Relaxed structures: Fm-3m Ba2MgWO6(110) on Imma MgB7(010)

1 cell of Ba2MgWO6(110) on 1 of MgB7(010), with [1-10] along [100]; the film is strained by +4.3% and +0.2% in the plane and −0.8% along its normal. The learned potential PET-MAD placed the film on the substrate, for up to three pairs of terminations. DFT then relaxed up to 6 Å on each side of the interface, with the rest of the substrate held and the rest of the film rigid, and the same atoms of each slab alone.

The strained slab of Fm-3m Ba2MgWO6(110) alone (14 Ba, 7 Mg, 42 O and 7 W atoms), relaxed in r2SCAN+rVV10:
70
Lattice="5.9545 0 0 0 8.0925 0 0 0 33.6" pbc="T T F"
O 0.406 0.266 7.04
O 3.245 0.266 7.04
W 1.826 0.266 8.132
Ba 4.804 2.087 8.332
O 1.825 2.262 8.317
O 1.825 6.362 8.318
Ba 4.804 6.538 8.332
Mg 1.825 4.313 8.638
O 0.403 0.267 9.694
O 3.244 0.266 9.694
O 0.184 4.313 9.697
O 3.466 4.313 9.698
Mg 4.802 0.266 11.121
Ba 1.825 2.195 11.099
O 4.802 2.39 11.134
W 4.802 4.313 11.138
O 4.802 6.235 11.134
Ba 1.825 6.431 11.099
O 0.243 4.312 12.451
O 3.407 4.312 12.451
O 0.432 0.268 12.615
O 3.218 0.266 12.615
W 1.825 0.266 13.974
O 1.826 2.189 13.975
Ba 4.802 2.279 13.973
Mg 1.825 4.312 13.973
Ba 4.802 6.345 13.974
O 1.824 6.436 13.972
O 0.432 0.266 15.332
O 3.217 0.265 15.332
O 0.24 4.313 15.448
O 3.41 4.314 15.448
Mg 4.802 0.266 16.806
Ba 1.824 2.299 16.807
O 4.801 2.39 16.805
W 4.802 4.312 16.807
O 4.803 6.235 16.808
Ba 1.825 6.325 16.806
O 0.24 4.311 18.165
O 3.409 4.312 18.165
O 0.432 0.268 18.282
O 3.218 0.266 18.282
W 1.825 0.266 19.64
O 1.826 2.189 19.642
Ba 4.802 2.279 19.639
Mg 1.825 4.312 19.64
Ba 4.802 6.345 19.64
O 1.824 6.436 19.638
O 0.432 0.266 20.998
O 3.217 0.265 20.999
O 0.24 4.313 21.115
O 3.41 4.314 21.115
W 4.802 4.313 22.45
Mg 4.801 0.267 22.476
Ba 1.827 2.202 22.493
O 4.8 2.393 22.457
O 4.802 6.232 22.462
Ba 1.825 6.424 22.495
O 0.407 0.268 23.908
O 3.241 0.267 23.907
O 0.186 4.309 23.883
O 3.463 4.311 23.884
Mg 1.824 4.314 24.955
Ba 4.804 2.076 25.272
O 1.822 2.264 25.283
O 1.823 6.36 25.278
Ba 4.801 6.551 25.274
W 1.823 0.268 25.458
O 0.4 0.266 26.552
O 3.246 0.265 26.551
